Relaxed structures from a DFT study of a Si dangling bond (backed by two C and one N) near the interface of nitrided SiO2 on 4H-SiC(11-20)

They can include metastable forms and reference structures, such as a clean host or a free molecule. Learned potentials proposed many of the starting structures, and made any amorphous part.

A reaction's end (C68H5N12O60Si107, net moment 1 μB), relaxed in HSE06:
252
Lattice="10.6618 0 0 0 10.0772 0 0.2082 1.0451 27.3764" pbc="T T T"
Si 2.643 0.168 0.624
C 2.753 2.125 0.594
Si 8.013 0.401 0.747
Si 0.984 2.889 0.683
Si 9.953 5.399 0.704
Si 6.205 7.813 0.737
C 6.304 9.687 0.728
Si 6.274 2.853 0.814
Si 4.598 5.282 0.806
Si 0.945 7.847 0.799
N 7.856 2.149 0.939
N 6.218 4.603 0.927
N 0.878 4.656 0.875
N 4.635 7.033 0.936
N 10.023 7.144 0.933
N 1.014 9.609 0.878
C 8.941 4.67 2.142
C 3.626 9.657 2.149
Si 0.082 0.239 2.193
Si 5.382 0.263 2.224
C 0.045 2.128 2.158
Si 3.594 2.745 2.228
Si 8.917 2.778 2.196
C 3.588 4.642 2.242
Si 1.826 5.278 2.226
Si 7.171 5.285 2.222
C 1.887 7.157 2.243
C 7.215 7.171 2.175
Si 3.657 7.752 2.231
Si 8.989 7.802 2.205
C 8.969 9.704 2.173
C 5.356 2.145 2.273
Si 2.725 0.218 3.727
Si 8.076 0.251 3.749
C 2.699 2.117 3.744
Si 0.926 2.755 3.741
Si 9.829 5.285 3.741
Si 6.308 7.799 3.75
C 6.294 9.691 3.746
C 8.072 2.153 3.769
Si 6.281 2.768 3.783
C 0.941 4.646 3.764
C 6.292 4.662 3.778
Si 4.502 5.275 3.78
C 4.528 7.175 3.785
C 9.84 7.186 3.769
Si 0.966 7.796 3.772
C 0.945 9.689 3.758
Si 0.066 0.242 5.297
Si 5.4 0.241 5.285
C 0.056 2.135 5.291
C 5.386 2.135 5.303
Si 3.606 2.751 5.288
Si 8.946 2.764 5.304
C 3.61 4.641 5.303
C 8.946 4.653 5.286
Si 1.834 5.275 5.298
Si 7.172 5.285 5.305
C 1.851 7.172 5.301
C 7.185 7.179 5.29
Si 3.628 7.798 5.304
Si 8.958 7.802 5.3
C 3.621 9.687 5.277
C 8.952 9.691 5.289
C 2.721 2.134 6.83
C 8.052 2.139 6.837
Si 0.946 2.759 6.827
Si 6.276 2.763 6.833
C 0.948 4.647 6.832
C 6.28 4.652 6.836
Si 4.503 5.278 6.835
Si 9.838 5.282 6.825
C 4.513 7.174 6.838
C 9.845 7.176 6.831
Si 0.958 7.798 6.83
Si 6.288 7.801 6.822
C 0.954 9.687 6.836
C 6.284 9.689 6.821
Si 2.728 10.318 6.823
Si 8.06 10.322 6.826
C 5.384 2.138 8.36
C 10.718 2.134 8.364
Si 3.609 2.76 8.37
Si 8.942 2.76 8.373
C 3.612 4.649 8.366
C 8.945 4.648 8.362
Si 1.837 5.28 8.364
Si 7.172 5.284 8.365
C 1.848 7.174 8.358
C 7.18 7.176 8.351
Si 3.622 7.8 8.37
Si 8.954 7.799 8.36
C 3.616 9.69 8.363
C 8.951 9.688 8.363
Si 0.064 10.319 8.376
Si 5.393 10.322 8.353
C 2.716 2.136 9.912
C 8.047 2.137 9.91
Si 0.937 2.755 9.903
Si 6.271 2.765 9.89
C 0.944 4.644 9.896
C 6.279 4.653 9.898
Si 4.506 5.283 9.896
Si 9.831 5.276 9.9
C 4.519 7.179 9.904
C 9.848 7.171 9.888
Si 0.963 7.796 9.89
Si 6.294 7.802 9.883
C 0.954 9.686 9.923
C 6.285 9.69 9.88
Si 2.729 10.318 9.908
Si 8.062 10.321 9.899
C 5.385 2.149 11.417
C 10.707 2.13 11.435
C 8.929 4.642 11.441
C 3.624 4.658 11.429
Si 1.839 5.269 11.424
Si 7.157 5.288 11.433
C 1.859 7.176 11.408
C 7.187 7.184 11.409
Si 3.639 7.8 11.445
Si 8.973 7.801 11.419
C 3.618 9.697 11.45
C 8.947 9.693 11.437
Si 5.405 10.325 11.408
Si 8.924 2.747 11.458
Si 3.597 2.766 11.452
Si 10.723 10.31 11.473
Si 9.849 5.286 12.949
C 9.899 7.172 12.945
C 6.301 9.694 12.943
C 2.668 2.146 13.028
C 8.022 2.128 13.032
Si 0.893 2.722 12.999
Si 6.254 2.772 12.97
C 0.934 4.626 12.965
C 6.27 4.663 13.008
Si 4.485 5.291 12.987
C 4.563 7.174 13.007
Si 1.004 7.791 12.96
Si 6.328 7.799 12.963
Si 2.711 10.339 12.993
Si 8.078 10.3 13.002
C 0.957 9.679 13.071
N 5.223 2.143 14.241
N 2.023 7.106 14.22
N 10.576 2.006 14.308
N 3.492 4.627 14.295
N 7.335 7.139 14.256
N 9.018 9.579 14.335
Si 1.885 5.374 14.394
Si 8.945 7.818 14.418
Si 5.349 10.459 14.356
Si 8.997 2.769 14.522
Si 3.644 2.877 14.454
C 9.003 4.672 14.534
Si 7.248 5.385 14.452
Si 3.594 7.824 14.465
C 3.654 9.689 14.467
Si 10.603 10.334 14.556
H 3.146 10.045 15.372
O 6.341 10.118 15.572
O 0.92 5.164 15.71
O 9.648 7.115 15.728
H 8.422 2.276 15.792
O 6.466 4.946 15.795
Si 9.984 5.508 15.902
O 4.174 7.327 15.896
O 3.142 2.531 15.98
O 0.443 9.919 16.078
O 4.155 4.682 17.106
Si 5.734 5.053 17.211
Si 6.382 10.015 17.152
Si 3.332 3.326 17.396
O 9.545 5.075 17.397
Si 4.626 7.596 17.419
O 5.124 9.119 17.61
O 7.755 9.332 17.583
Si 0.531 9.981 17.712
O 6.404 1.412 17.757
O 5.826 6.565 17.756
O 0.412 1.448 18.137
O 1.905 3.58 18.076
O 6.401 3.999 18.227
O 1.941 9.421 18.27
O 4.217 2.505 18.482
O 3.416 7.332 18.451
O 10.064 9.165 18.551
Si 5.821 2.567 18.691
Si 0.949 2.675 19.017
Si 9.871 5.034 18.977
Si 8.514 9.288 18.998
O 0.429 6.051 19.312
Si 2.737 8.497 19.338
O 10.318 3.548 19.424
O 7.891 8.026 19.785
O 8.62 5.501 19.903
O 8.245 10.591 19.927
O 3.94 9.294 20.057
O 6.286 2.33 20.2
O 1.801 2.194 20.297
O 1.786 7.896 20.502
Si 0.65 6.786 20.741
Si 8.43 6.874 20.762
Si 7.189 1.213 20.942
O 9.895 7.411 21.227
O 6.132 10.16 21.446
Si 4.552 9.775 21.466
O 3.726 1.027 21.822
Si 2.348 1.844 21.76
O 1.006 5.703 21.893
O 7.46 6.648 22.025
O 8.046 1.987 22.077
O 1.17 0.998 22.49
O 4.303 8.588 22.531
O 2.688 3.158 22.645
O 9.689 4.094 22.712
O 6.998 4.248 22.902
Si 8.297 3.281 23.023
Si 0.188 5.156 23.182
Si 6.837 5.817 23.28
O 5.296 6.313 23.548
Si 4.917 7.884 23.842
O 10.19 6.361 24.002
O 6.368 8.518 24.084
Si 0.998 10.882 24.085
Si 2.344 3.406 24.205
O 1.27 4.591 24.228
O 10.104 10.772 24.433
O 8.445 2.751 24.546
O 1.868 9.623 24.559
O 7.695 5.988 24.655
O 1.628 2.098 24.828
O 8.87 8.266 25.037
O 7.522 10.503 25.032
O 3.623 3.732 25.118
Si 9.093 6.672 25.123
O 3.968 8.235 25.119
Si 8.84 1.331 25.194
Si 7.411 8.919 25.216
Si 2.828 9.188 25.78
H 9.795 3.799 25.884
H 10.455 3.697 26.23
Si 4.064 3.99 26.646
O 9.517 6.183 26.605
O 3.387 10.495 26.632
O 6.912 8.39 26.65
O 9.13 1.316 26.777
O 1.886 8.379 26.816
O 5.612 3.473 26.859
O 4.127 5.615 26.874
H 5.974 11.077 27.214

A reaction's end (C68H5N12O60Si107, net moment 1 μB), relaxed in HSE06 under constraints:
252
Lattice="10.6618 0 0 0 10.0772 0 0.2082 1.0451 27.3764" pbc="T T T"
Si 2.636 0.171 0.622
C 2.733 2.132 0.591
Si 8.013 0.406 0.744
Si 0.965 2.887 0.676
Si 9.953 5.397 0.705
Si 6.202 7.813 0.736
C 6.304 9.688 0.723
Si 6.268 2.855 0.811
Si 4.593 5.284 0.804
Si 0.941 7.848 0.796
N 7.851 2.153 0.938
N 0.876 4.649 0.877
N 6.213 4.604 0.925
N 4.631 7.034 0.934
N 10.019 7.142 0.93
N 1.009 9.609 0.877
C 8.937 4.671 2.142
C 3.622 9.659 2.146
Si 0.078 0.241 2.192
Si 5.378 0.263 2.219
C 0.043 2.13 2.156
Si 3.587 2.745 2.224
Si 8.913 2.78 2.197
C 3.583 4.642 2.241
Si 1.821 5.277 2.224
Si 7.167 5.285 2.22
C 1.881 7.156 2.239
C 7.211 7.172 2.174
Si 3.652 7.752 2.228
Si 8.985 7.802 2.203
C 8.966 9.705 2.171
C 5.349 2.145 2.269
Si 2.721 0.219 3.725
Si 8.071 0.251 3.747
C 2.694 2.118 3.743
Si 0.92 2.754 3.74
Si 9.824 5.286 3.741
Si 6.303 7.799 3.748
C 6.29 9.692 3.743
C 8.065 2.153 3.767
Si 6.274 2.768 3.78
C 0.936 4.647 3.765
C 6.287 4.662 3.776
Si 4.497 5.276 3.778
C 4.523 7.176 3.783
C 9.835 7.186 3.767
Si 0.961 7.796 3.769
C 0.941 9.689 3.757
Si 0.061 0.242 5.295
Si 5.396 0.241 5.283
C 0.05 2.135 5.288
C 5.381 2.136 5.301
Si 3.601 2.752 5.287
Si 8.94 2.764 5.302
C 3.606 4.642 5.302
C 8.941 4.653 5.285
Si 1.83 5.275 5.297
Si 7.167 5.285 5.303
C 1.846 7.172 5.299
C 7.18 7.179 5.288
Si 3.623 7.798 5.302
Si 8.953 7.803 5.298
C 3.616 9.687 5.275
C 8.947 9.691 5.287
C 2.716 2.134 6.828
C 8.047 2.139 6.836
Si 0.941 2.759 6.825
Si 6.271 2.763 6.831
C 0.943 4.647 6.831
C 6.276 4.652 6.834
Si 4.499 5.279 6.833
Si 9.833 5.283 6.824
C 4.508 7.175 6.836
C 9.84 7.176 6.829
Si 0.954 7.799 6.829
Si 6.283 7.801 6.82
C 0.949 9.687 6.834
C 6.279 9.689 6.819
Si 2.723 10.319 6.821
Si 8.056 10.322 6.824
C 7.175 7.176 8.349
C 5.38 2.139 8.358
C 10.713 2.134 8.361
Si 3.605 2.76 8.368
Si 8.938 2.76 8.371
C 3.608 4.649 8.365
C 8.94 4.649 8.36
Si 1.832 5.28 8.363
Si 7.167 5.284 8.363
C 1.844 7.174 8.356
Si 3.618 7.801 8.368
Si 8.95 7.799 8.358
C 3.612 9.69 8.361
C 8.946 9.688 8.361
Si 5.388 10.322 8.351
Si 10.721 10.319 8.374
C 2.711 2.136 9.911
C 8.042 2.137 9.908
Si 0.933 2.755 9.901
Si 6.267 2.765 9.889
C 0.94 4.644 9.895
C 6.274 4.653 9.896
Si 4.501 5.283 9.895
Si 9.826 5.276 9.898
C 4.514 7.179 9.902
C 9.844 7.172 9.886
Si 0.959 7.796 9.888
Si 6.29 7.803 9.882
C 0.949 9.686 9.921
C 6.281 9.69 9.878
Si 2.724 10.318 9.906
Si 8.057 10.321 9.897
C 5.381 2.149 11.416
C 10.702 2.13 11.433
C 8.924 4.642 11.44
C 3.62 4.658 11.428
Si 1.835 5.269 11.422
Si 7.153 5.288 11.432
C 1.855 7.176 11.406
C 7.183 7.184 11.407
Si 3.634 7.8 11.443
Si 8.968 7.801 11.418
C 3.614 9.697 11.448
C 8.943 9.693 11.435
Si 5.4 10.325 11.406
Si 8.919 2.747 11.457
Si 3.592 2.766 11.45
Si 10.719 10.31 11.471
Si 9.845 5.286 12.947
C 9.894 7.172 12.943
C 6.297 9.694 12.941
C 2.664 2.146 13.026
C 8.018 2.128 13.03
Si 0.889 2.721 12.998
Si 6.249 2.772 12.968
C 0.93 4.625 12.964
C 6.266 4.663 13.006
Si 4.481 5.291 12.985
C 4.558 7.173 13.004
Si 1 7.79 12.959
Si 6.324 7.799 12.961
Si 2.707 10.339 12.992
Si 8.074 10.3 13.001
C 0.953 9.679 13.07
N 5.219 2.143 14.239
N 2.019 7.106 14.218
N 10.572 2.005 14.307
N 3.488 4.627 14.293
N 7.33 7.139 14.254
N 9.014 9.579 14.334
Si 1.881 5.374 14.392
Si 7.244 5.384 14.45
Si 8.94 7.818 14.416
Si 5.345 10.459 14.354
Si 8.993 2.769 14.521
Si 3.64 2.877 14.452
C 8.999 4.672 14.532
Si 3.59 7.824 14.463
C 3.65 9.689 14.465
Si 10.599 10.333 14.554
H 3.142 10.045 15.37
O 6.337 10.118 15.57
O 0.916 5.164 15.708
O 9.644 7.115 15.726
H 8.418 2.277 15.79
O 6.463 4.945 15.794
Si 9.98 5.508 15.899
O 4.171 7.326 15.893
O 3.14 2.53 15.978
O 0.44 9.918 16.076
O 4.151 4.681 17.104
Si 5.73 5.053 17.21
Si 6.378 10.014 17.15
Si 3.329 3.325 17.394
O 9.541 5.074 17.395
Si 4.622 7.595 17.416
O 5.12 9.118 17.607
O 7.75 9.33 17.582
Si 0.528 9.981 17.71
O 6.4 1.411 17.756
O 5.822 6.565 17.754
O 0.406 1.448 18.134
O 1.902 3.579 18.074
O 6.398 3.998 18.225
O 1.938 9.424 18.27
O 3.41 7.332 18.447
O 4.214 2.504 18.482
O 10.06 9.164 18.549
Si 5.818 2.567 18.69
Si 0.945 2.674 19.013
Si 9.867 5.034 18.974
Si 8.511 9.287 18.997
O 0.425 6.051 19.309
Si 2.734 8.496 19.336
O 10.315 3.548 19.421
O 7.888 8.026 19.785
O 8.616 5.5 19.9
O 8.244 10.591 19.925
O 3.94 9.288 20.057
O 6.284 2.33 20.199
O 1.798 2.191 20.292
O 1.783 7.895 20.5
Si 0.647 6.784 20.738
Si 8.428 6.873 20.761
Si 7.188 1.213 20.94
O 9.893 7.409 21.224
O 6.131 10.159 21.444
Si 4.553 9.773 21.464
O 3.724 1.024 21.816
Si 2.347 1.842 21.755
O 1.004 5.7 21.888
O 7.459 6.645 22.024
O 8.044 1.984 22.078
O 1.169 0.994 22.485
O 4.306 8.59 22.534
O 2.688 3.156 22.639
O 9.688 4.093 22.701
O 6.998 4.244 22.904
Si 8.298 3.279 23.023
Si 0.185 5.153 23.178
Si 6.837 5.814 23.281
O 5.299 6.314 23.55
Si 4.923 7.887 23.844
O 10.19 6.362 23.995
O 6.375 8.521 24.085
Si 1.001 10.878 24.08
Si 2.344 3.404 24.198
O 1.271 4.589 24.221
O 10.11 10.763 24.437
O 8.456 2.749 24.544
O 1.875 9.621 24.553
O 7.694 5.984 24.656
O 1.63 2.095 24.82
O 8.875 8.255 25.049
O 7.535 10.498 25.047
O 3.619 3.733 25.116
Si 9.096 6.658 25.123
O 3.975 8.238 25.122
Si 8.851 1.333 25.197
Si 7.418 8.914 25.221
H 9.989 3.932 25.739
Si 2.831 9.189 25.779
Si 4.053 3.992 26.646
O 9.525 6.165 26.605
O 3.383 10.498 26.63
O 6.91 8.385 26.652
O 9.144 1.339 26.78
H 0.421 3.627 26.803
O 1.884 8.381 26.813
O 5.602 3.474 26.86
O 4.121 5.617 26.872
H 5.973 11.078 27.209
